Relaxed structures from a DFT study of HfCp(NMe2)3 adsorbed on bare α-quartz SiO2(0001), closed by siloxane bridges

They can include metastable forms and reference structures, such as a clean host or a free molecule. Learned potentials proposed many of the starting structures, and made any amorphous part.

A slab (C11H37HfN3O77Si35), relaxed in r2SCAN+rVV10 with the first 56 atoms held:
164
Lattice="12.8783 0 0 -6.4392 11.153 0 0 0 32" pbc="T T F"
O 4.898 0.035 5
H 0.004 0.703 5.009
O 0.299 1.628 5
H 8.283 2.296 5.009
O 8.578 3.221 5
H 3.683 3.89 5.009
O 3.978 4.815 5
H -0.916 5.483 5.009
O -0.621 6.408 5
H 7.363 7.076 5.009
O 7.658 8.001 5
H 2.764 8.669 5.009
O 3.058 9.595 5
H -1.836 10.263 5.009
H 6.634 0.006 5.192
H 2.035 1.599 5.192
H 10.314 3.192 5.192
H 5.714 4.786 5.192
H 1.115 6.379 5.192
H -3.485 7.972 5.192
H 4.794 9.565 5.192
O 7.541 0.274 5.441
O 2.942 1.867 5.441
O -1.658 3.46 5.441
O 6.621 5.053 5.441
O 2.022 6.647 5.441
O -2.578 8.24 5.441
O 5.701 9.833 5.441
Si 4.106 0.968 6.098
Si -0.493 2.562 6.098
Si 7.786 4.155 6.098
Si 3.187 5.748 6.098
Si -1.413 7.341 6.098
Si 6.866 8.935 6.098
Si 2.267 10.528 6.098
O 9.677 0.513 6.697
O 5.077 2.107 6.697
O 0.478 3.7 6.697
O 8.757 5.293 6.697
O 4.157 6.887 6.697
O -0.442 8.48 6.697
O -5.042 10.073 6.697
O -0.869 1.538 7.291
O 7.41 3.131 7.291
O 2.81 4.724 7.291
O -1.789 6.317 7.291
O 6.49 7.911 7.291
O 1.891 9.504 7.291
O -2.709 11.097 7.291
Si 10.744 0.739 7.89
Si 6.144 2.333 7.89
Si 1.545 3.926 7.89
Si -3.054 5.519 7.89
Si 5.224 7.113 7.89
Si 0.625 8.706 7.89
Si -3.974 10.299 7.89
O 6.542 0.88 8.457
O 1.943 2.472 8.452
O 10.223 4.067 8.461
O 5.63 5.662 8.457
O 1.023 7.253 8.456
O -3.57 8.849 8.46
O 4.71 10.439 8.45
O 10.157 1.573 9.136
O 5.554 3.171 9.134
O 0.951 4.759 9.133
O -3.643 6.356 9.133
O 4.633 7.948 9.133
O 0.039 9.541 9.136
O -4.574 11.131 9.13
Si 1.856 1.478 9.712
Si 10.143 3.074 9.723
Si 5.545 4.671 9.72
Si 0.939 6.259 9.717
Si -3.655 7.855 9.72
Si 4.624 9.45 9.713
Si 0.025 11.042 9.719
O 7.705 0.253 10.69
O 0.546 1.588 10.664
O 3.104 1.825 10.677
O 8.831 3.176 10.674
O -1.493 3.43 10.695
O 4.234 4.791 10.668
O 6.79 5.02 10.692
O -0.374 6.367 10.666
O 2.18 6.609 10.689
O 7.912 7.959 10.669
O -2.412 8.209 10.693
O 3.309 9.565 10.656
O 5.867 9.803 10.685
O -1.287 11.142 10.67
Si 7.832 0.32 12.305
Si 0.509 1.435 12.288
Si 3.239 1.91 12.29
Si 8.789 3.026 12.3
Si -1.365 3.508 12.31
Si 4.19 4.624 12.295
Si 6.912 5.098 12.308
Si -0.411 6.215 12.291
Si 2.315 6.686 12.305
Si 7.869 7.806 12.294
Si -2.286 8.284 12.308
Si 3.268 9.4 12.279
Si 5.993 9.88 12.299
Si -1.331 10.99 12.294
O 8.863 1.474 12.716
O 4.277 3.065 12.67
O -0.33 4.664 12.708
O 7.943 6.255 12.712
O 3.353 7.846 12.678
O -1.255 9.44 12.713
O -5.854 11.037 12.704
O 3.758 0.493 12.848
O 1.919 10.051 12.844
O 6.378 0.596 12.938
O -0.831 2.093 12.861
O 1.784 2.194 12.923
O 7.441 3.682 12.86
O 10.059 3.785 12.94
O 2.835 5.266 12.852
O 5.46 5.38 12.939
O -1.756 6.868 12.859
O 0.86 6.975 12.933
O 6.522 8.466 12.851
O -3.74 8.564 12.938
O 4.537 10.157 12.927
H 4.909 7.773 14.77
H 4.825 2.105 14.943
H 1.252 3.591 14.909
H 2.68 8.677 15.093
H 0.562 6.139 15.332
H 3.122 2.231 15.417
H 6.399 3.815 15.581
C 4.147 2.353 15.77
H 5.475 6.433 15.757
C 4.854 7.332 15.773
C 1.121 4.056 15.874
C 0.752 5.401 16.096
N 3.482 7.021 16.141
C 2.67 8.215 16.09
N 4.39 3.695 16.258
H 1.632 8.004 16.346
C 5.817 3.844 16.514
H 5.31 8.045 16.478
H 4.327 1.6 16.556
H 3.038 8.981 16.792
H 6.034 4.782 17.029
Hf 3.138 5.177 16.961
C 1.318 3.445 17.139
H 6.19 3.03 17.154
H 1.618 2.422 17.311
C 0.73 5.627 17.492
H 0.501 6.56 17.985
C 1.076 4.415 18.138
H 4.028 7.603 18.743
N 4.057 5.509 18.756
H 4.229 3.447 19.12
H 1.152 4.264 19.205
C 4.236 6.777 19.425
C 4.356 4.401 19.639
H 5.268 6.892 19.794
H 5.395 4.446 19.999
H 3.573 6.883 20.3
H 3.706 4.391 20.529

A slab (C11H37HfN3O77Si35), relaxed in r2SCAN+rVV10 with the first 56 atoms held:
164
Lattice="12.8783 0 0 -6.4392 11.153 0 0 0 32" pbc="T T F"
O 4.898 0.035 5
H 0.004 0.703 5.009
O 0.299 1.628 5
H 8.283 2.296 5.009
O 8.578 3.221 5
H 3.683 3.89 5.009
O 3.978 4.815 5
H -0.916 5.483 5.009
O -0.621 6.408 5
H 7.363 7.076 5.009
O 7.658 8.001 5
H 2.764 8.669 5.009
O 3.058 9.595 5
H -1.836 10.263 5.009
H 6.634 0.006 5.192
H 2.035 1.599 5.192
H 10.314 3.192 5.192
H 5.714 4.786 5.192
H 1.115 6.379 5.192
H -3.485 7.972 5.192
H 4.794 9.565 5.192
O 7.541 0.274 5.441
O 2.942 1.867 5.441
O -1.658 3.46 5.441
O 6.621 5.053 5.441
O 2.022 6.647 5.441
O -2.578 8.24 5.441
O 5.701 9.833 5.441
Si 4.106 0.968 6.098
Si -0.493 2.562 6.098
Si 7.786 4.155 6.098
Si 3.187 5.748 6.098
Si -1.413 7.341 6.098
Si 6.866 8.935 6.098
Si 2.267 10.528 6.098
O 9.677 0.513 6.697
O 5.077 2.107 6.697
O 0.478 3.7 6.697
O 8.757 5.293 6.697
O 4.157 6.887 6.697
O -0.442 8.48 6.697
O -5.042 10.073 6.697
O -0.869 1.538 7.291
O 7.41 3.131 7.291
O 2.81 4.724 7.291
O -1.789 6.317 7.291
O 6.49 7.911 7.291
O 1.891 9.504 7.291
O -2.709 11.097 7.291
Si 10.744 0.739 7.89
Si 6.144 2.333 7.89
Si 1.545 3.926 7.89
Si -3.054 5.519 7.89
Si 5.224 7.113 7.89
Si 0.625 8.706 7.89
Si -3.974 10.299 7.89
O 6.545 0.879 8.454
O 1.948 2.474 8.454
O 10.221 4.066 8.457
O 5.624 5.662 8.461
O 1.027 7.253 8.454
O -3.578 8.847 8.46
O 4.706 10.441 8.46
O 10.147 1.573 9.131
O 5.559 3.168 9.136
O 0.956 4.761 9.135
O -3.643 6.354 9.135
O 4.63 7.948 9.132
O 0.035 9.539 9.134
O -4.559 11.137 9.136
Si 1.866 1.485 9.718
Si 10.135 3.072 9.717
Si 5.545 4.668 9.723
Si 0.945 6.263 9.717
Si -3.658 7.854 9.722
Si 4.621 9.447 9.72
Si 0.024 11.04 9.715
O 7.706 0.241 10.685
O 0.551 1.594 10.665
O 3.106 1.848 10.691
O 8.824 3.179 10.669
O -1.499 3.423 10.686
O 4.234 4.769 10.674
O 6.787 5.026 10.695
O -0.369 6.373 10.664
O 2.188 6.618 10.688
O 7.912 7.957 10.676
O -2.413 8.212 10.69
O 3.31 9.555 10.671
O 5.865 9.795 10.691
O -1.291 11.145 10.66
Si 7.831 0.318 12.3
Si 0.508 1.435 12.289
Si 3.23 1.916 12.308
Si 8.784 3.026 12.294
Si -1.37 3.501 12.3
Si 4.191 4.619 12.299
Si 6.913 5.1 12.311
Si -0.412 6.214 12.288
Si 2.314 6.693 12.303
Si 7.869 7.806 12.302
Si -2.286 8.285 12.305
Si 3.269 9.402 12.296
Si 5.993 9.875 12.306
Si -1.335 10.992 12.284
O 8.861 1.474 12.708
O 4.264 3.067 12.719
O -0.337 4.66 12.691
O 7.946 6.254 12.716
O 3.344 7.851 12.71
O -1.256 9.444 12.71
O -5.85 11.035 12.693
O 3.751 0.488 12.838
O 6.375 0.599 12.923
O -0.841 2.085 12.852
O 1.776 2.192 12.937
O 7.439 3.681 12.859
O 10.056 3.783 12.934
O 2.843 5.277 12.852
O 5.46 5.377 12.942
O -1.757 6.868 12.854
O 0.859 6.968 12.934
O 6.521 8.462 12.861
O -3.738 8.567 12.939
O 1.921 10.057 12.856
O 4.54 10.162 12.937
H 1.159 4.307 14.7
H -4.16 10.705 14.756
H 5.332 1.709 15.084
H -0.218 0.379 15.307
H -0.928 3.221 15.417
H 4.461 0.217 15.472
C 1.522 4.243 15.733
H 2.608 4.154 15.692
C -4.635 10.688 15.726
C 4.912 1.11 15.905
C -5.952 11.115 16.011
H 1.276 5.195 16.23
N 0.933 3.115 16.429
C -0.509 3.216 16.437
H 4.953 3.714 16.385
H 5.761 0.793 16.532
N 3.947 1.868 16.666
H -0.844 4.145 16.924
C -4.052 10.234 16.936
H -0.964 2.383 16.977
H -3.049 9.853 17.053
Hf 2.005 1.586 17.247
C 4.584 3.067 17.196
C -6.177 10.941 17.396
H 5.448 2.815 17.829
H 3.888 3.65 17.802
H 12.233 0.03 17.932
C -5.003 10.389 17.967
H -4.861 10.148 19.009
H 0.627 3.706 19.14
N 2.068 2.19 19.199
H 3.578 0.787 19.619
C 1.254 3.183 19.862
C 2.936 1.508 20.135
H 1.877 3.933 20.376
H 0.598 2.737 20.627
H 3.598 2.217 20.656
H 2.373 0.962 20.909

A slab (C11H37HfN3O77Si35), relaxed in r2SCAN+rVV10 with the first 56 atoms held:
164
Lattice="12.8783 0 0 -6.4392 11.153 0 0 0 32" pbc="T T F"
O 4.898 0.035 5
H 0.004 0.703 5.009
O 0.299 1.628 5
H 8.283 2.296 5.009
O 8.578 3.221 5
H 3.683 3.89 5.009
O 3.978 4.815 5
H -0.916 5.483 5.009
O -0.621 6.408 5
H 7.363 7.076 5.009
O 7.658 8.001 5
H 2.764 8.669 5.009
O 3.058 9.595 5
H -1.836 10.263 5.009
H 6.634 0.006 5.192
H 2.035 1.599 5.192
H 10.314 3.192 5.192
H 5.714 4.786 5.192
H 1.115 6.379 5.192
H -3.485 7.972 5.192
H 4.794 9.565 5.192
O 7.541 0.274 5.441
O 2.942 1.867 5.441
O -1.658 3.46 5.441
O 6.621 5.053 5.441
O 2.022 6.647 5.441
O -2.578 8.24 5.441
O 5.701 9.833 5.441
Si 4.106 0.968 6.098
Si -0.493 2.562 6.098
Si 7.786 4.155 6.098
Si 3.187 5.748 6.098
Si -1.413 7.341 6.098
Si 6.866 8.935 6.098
Si 2.267 10.528 6.098
O 9.677 0.513 6.697
O 5.077 2.107 6.697
O 0.478 3.7 6.697
O 8.757 5.293 6.697
O 4.157 6.887 6.697
O -0.442 8.48 6.697
O -5.042 10.073 6.697
O -0.869 1.538 7.291
O 7.41 3.131 7.291
O 2.81 4.724 7.291
O -1.789 6.317 7.291
O 6.49 7.911 7.291
O 1.891 9.504 7.291
O -2.709 11.097 7.291
Si 10.744 0.739 7.89
Si 6.144 2.333 7.89
Si 1.545 3.926 7.89
Si -3.054 5.519 7.89
Si 5.224 7.113 7.89
Si 0.625 8.706 7.89
Si -3.974 10.299 7.89
O 6.547 0.881 8.456
O 1.943 2.473 8.457
O 10.223 4.065 8.452
O 5.622 5.661 8.458
O 1.027 7.254 8.458
O -3.578 8.844 8.454
O 4.705 10.441 8.46
O 10.149 1.572 9.132
O 5.556 3.168 9.135
O 0.958 4.762 9.135
O -3.646 6.352 9.134
O 4.634 7.948 9.134
O 0.035 9.542 9.134
O -4.563 11.133 9.135
Si 1.862 1.481 9.718
Si 10.138 3.072 9.713
Si 5.541 4.669 9.72
Si 0.944 6.263 9.72
Si -3.661 7.853 9.716
Si 4.62 9.447 9.721
Si 0.024 11.042 9.718
O 5.149 0 10.664
O 7.705 0.242 10.691
O 0.548 1.581 10.667
O 3.104 1.839 10.688
O 8.824 3.178 10.659
O -1.493 3.424 10.678
O 4.229 4.771 10.67
O 6.783 5.029 10.692
O -0.369 6.371 10.668
O 2.185 6.619 10.693
O 7.905 7.957 10.667
O -2.418 8.211 10.685
O 3.309 9.551 10.673
O 5.863 9.802 10.693
Si 7.83 0.32 12.306
Si 0.504 1.43 12.291
Si 3.231 1.91 12.304
Si 8.782 3.028 12.284
Si -1.366 3.505 12.292
Si 4.185 4.62 12.296
Si 6.908 5.099 12.308
Si -0.414 6.212 12.294
Si 2.308 6.693 12.309
Si 7.865 7.807 12.292
Si -2.288 8.282 12.3
Si 3.265 9.4 12.298
Si 5.989 9.877 12.308
Si -1.333 10.993 12.288
O 8.863 1.478 12.706
O 4.259 3.068 12.711
O -0.332 4.658 12.693
O 7.943 6.256 12.711
O 3.339 7.849 12.716
O -1.252 9.439 12.692
O -5.859 11.034 12.713
O -0.845 2.088 12.848
O 7.437 3.681 12.85
O -1.77 6.859 12.843
O 3.758 0.492 12.851
O 6.375 0.598 12.934
O 1.775 2.188 12.931
O 10.056 3.792 12.911
O 2.838 5.276 12.855
O 5.455 5.379 12.937
O 0.853 6.972 12.94
O 6.519 8.46 12.857
O -3.742 8.565 12.933
O 1.919 10.058 12.86
O 4.536 10.157 12.94
H 1.318 4.023 14.712
H 9.36 5.398 14.842
H -1.309 8.477 15.157
H 0.103 2.023 15.436
H 10.084 2.874 15.388
H -2.778 7.542 15.481
H 1.143 5.529 15.617
C 1.207 4.444 15.718
C 9.342 4.932 15.816
C -1.897 7.984 15.945
C 9.721 3.599 16.101
H 2.128 4.207 16.274
H 0.741 7.966 16.278
C 0.084 2.471 16.441
N 0.033 3.916 16.389
N -1.106 6.989 16.632
H -2.234 8.78 16.629
H -0.778 2.062 16.972
H 0.988 2.121 16.964
C 8.957 5.545 17.035
C 0.127 7.598 17.115
Hf -1.424 5.061 17.24
H 8.623 6.565 17.155
C 9.59 3.397 17.494
H 0.725 6.882 17.683
H -0.079 8.456 17.772
H 9.813 2.486 18.031
C 9.111 4.599 18.07
H 0.722 3.632 19.068
H 8.914 4.762 19.119
N -0.741 5.126 19.166
H -2.077 6.685 19.621
C 0.251 4.29 19.801
C -1.356 6.028 20.116
H 1.043 4.893 20.272
H -0.183 3.661 20.595
H -0.606 6.673 20.599
H -1.887 5.492 20.92

A slab (C11H37HfN3O77Si35), relaxed in r2SCAN+rVV10 with the first 56 atoms held:
164
Lattice="12.8783 0 0 -6.4392 11.153 0 0 0 32" pbc="T T F"
O 4.898 0.035 5
H 0.004 0.703 5.009
O 0.299 1.628 5
H 8.283 2.296 5.009
O 8.578 3.221 5
H 3.683 3.89 5.009
O 3.978 4.815 5
H -0.916 5.483 5.009
O -0.621 6.408 5
H 7.363 7.076 5.009
O 7.658 8.001 5
H 2.764 8.669 5.009
O 3.058 9.595 5
H -1.836 10.263 5.009
H 6.634 0.006 5.192
H 2.035 1.599 5.192
H 10.314 3.192 5.192
H 5.714 4.786 5.192
H 1.115 6.379 5.192
H -3.485 7.972 5.192
H 4.794 9.565 5.192
O 7.541 0.274 5.441
O 2.942 1.867 5.441
O -1.658 3.46 5.441
O 6.621 5.053 5.441
O 2.022 6.647 5.441
O -2.578 8.24 5.441
O 5.701 9.833 5.441
Si 4.106 0.968 6.098
Si -0.493 2.562 6.098
Si 7.786 4.155 6.098
Si 3.187 5.748 6.098
Si -1.413 7.341 6.098
Si 6.866 8.935 6.098
Si 2.267 10.528 6.098
O 9.677 0.513 6.697
O 5.077 2.107 6.697
O 0.478 3.7 6.697
O 8.757 5.293 6.697
O 4.157 6.887 6.697
O -0.442 8.48 6.697
O -5.042 10.073 6.697
O -0.869 1.538 7.291
O 7.41 3.131 7.291
O 2.81 4.724 7.291
O -1.789 6.317 7.291
O 6.49 7.911 7.291
O 1.891 9.504 7.291
O -2.709 11.097 7.291
Si 10.744 0.739 7.89
Si 6.144 2.333 7.89
Si 1.545 3.926 7.89
Si -3.054 5.519 7.89
Si 5.224 7.113 7.89
Si 0.625 8.706 7.89
Si -3.974 10.299 7.89
O 1.024 7.25 8.45
O 6.539 0.877 8.452
O 1.943 2.472 8.457
O 10.222 4.065 8.456
O 5.624 5.659 8.455
O -3.58 8.843 8.451
O 4.708 10.438 8.452
O 10.153 1.572 9.135
O 5.56 3.167 9.137
O 0.957 4.76 9.136
O -3.642 6.353 9.136
O 4.639 7.947 9.137
O 0.042 9.54 9.139
O -4.56 11.133 9.137
Si 1.862 1.481 9.72
Si 10.139 3.073 9.719
Si 5.544 4.669 9.719
Si 0.942 6.263 9.715
Si -3.661 7.855 9.716
Si 4.625 9.449 9.716
Si 0.023 11.043 9.718
O 7.702 0.26 10.687
O 0.55 1.585 10.671
O 3.106 1.84 10.691
O 8.828 3.181 10.671
O -1.496 3.427 10.689
O 4.23 4.772 10.666
O 6.785 5.028 10.692
O -0.37 6.371 10.662
O 2.185 6.624 10.684
O 7.905 7.956 10.666
O -2.418 8.221 10.684
O 3.31 9.556 10.661
O 5.866 9.808 10.69
O -1.291 11.143 10.668
Si 7.829 0.325 12.303
Si 0.506 1.434 12.297
Si 3.231 1.913 12.306
Si 8.786 3.03 12.297
Si -1.368 3.507 12.304
Si 4.185 4.622 12.291
Si 6.909 5.101 12.308
Si -0.414 6.216 12.288
Si 2.308 6.697 12.299
Si 7.861 7.809 12.292
Si -2.293 8.287 12.299
Si 3.264 9.403 12.285
Si 5.988 9.881 12.306
Si -1.334 10.994 12.293
O 8.861 1.478 12.712
O 4.26 3.072 12.713
O -0.334 4.664 12.698
O 7.939 6.259 12.714
O 3.342 7.851 12.704
O -1.26 9.441 12.71
O -5.859 11.036 12.714
O 2.835 5.278 12.844
O -1.767 6.866 12.837
O 1.912 10.053 12.835
O 3.758 0.496 12.855
O 6.374 0.599 12.936
O -0.839 2.093 12.859
O 1.777 2.191 12.937
O 7.439 3.685 12.857
O 10.057 3.789 12.937
O 5.454 5.381 12.935
O 0.854 6.98 12.929
O 6.514 8.463 12.854
O -3.747 8.571 12.928
O 4.532 10.161 12.932
H 0.228 9.041 14.74
H 1.45 4.186 14.796
H -2.931 6.973 15.203
H 2.725 8.23 15.267
H 3.499 5.353 15.489
H -1.949 8.422 15.459
H -0.035 4.404 15.731
C 0.712 9.081 15.704
C 1.052 4.324 15.809
C -2.405 7.568 15.961
C 2.033 8.658 15.976
H 1.286 3.411 16.379
H -2.466 4.949 16.406
N 1.612 5.501 16.447
C 3.056 5.414 16.496
N -1.415 6.773 16.652
H -3.172 7.953 16.653
C 0.145 9.55 16.916
H 3.385 4.518 17.046
H 3.49 6.281 16.999
H -0.857 9.933 17.042
C -2.048 5.582 17.203
Hf 0.53 7.045 17.227
C 2.275 8.847 17.357
H -1.334 4.981 17.772
H -2.875 5.843 17.882
H 3.188 8.611 17.885
C 1.108 9.404 17.936
H 0.978 9.653 18.978
H 1.888 4.962 19.177
N 0.453 6.485 19.193
H -1.048 7.908 19.573
C 1.255 5.501 19.882
C -0.414 7.194 20.108
H 0.624 4.763 20.403
H 1.905 5.957 20.646
H -1.084 6.504 20.643
H 0.15 7.754 20.872

The free adsorbate (C11H23HfN3), relaxed in r2SCAN+rVV10:
38
C11H23HfN3
Hf -0.306 -0.066 -0.033
C -2.276 -1.133 -1.272
C -2.113 -1.865 -0.069
C -2.401 -1.003 1.01
C -2.744 0.265 0.476
C -2.674 0.18 -0.934
H -2.126 -1.505 -2.273
H -1.802 -2.896 0.009
H -2.356 -1.255 2.058
H -3.009 1.139 1.052
H -2.865 0.982 -1.63
C 2.381 -1.341 -0.387
N 0.984 -1.466 -0.781
C 0.823 -2.622 -1.634
H 2.729 -2.239 0.144
H 3.033 -1.212 -1.265
H 2.528 -0.483 0.271
H -0.214 -2.75 -1.937
H 1.43 -2.533 -2.546
H 1.146 -3.544 -1.126
C 0.878 1.563 2.399
N 0.484 0.302 1.815
C 0.581 -0.777 2.776
H 0.823 2.361 1.657
H 0.238 1.842 3.251
H 1.912 1.524 2.777
H -0.079 -0.625 3.645
H 0.314 -1.734 2.318
H 1.607 -0.878 3.162
C -0.632 2.887 -0.936
N 0.153 1.673 -0.994
C 1.289 1.843 -1.878
H -1.025 3.169 -1.926
H -1.48 2.778 -0.257
H -0.03 3.735 -0.577
H 1.877 0.927 -1.936
H 1.95 2.652 -1.53
H 0.971 2.104 -2.899
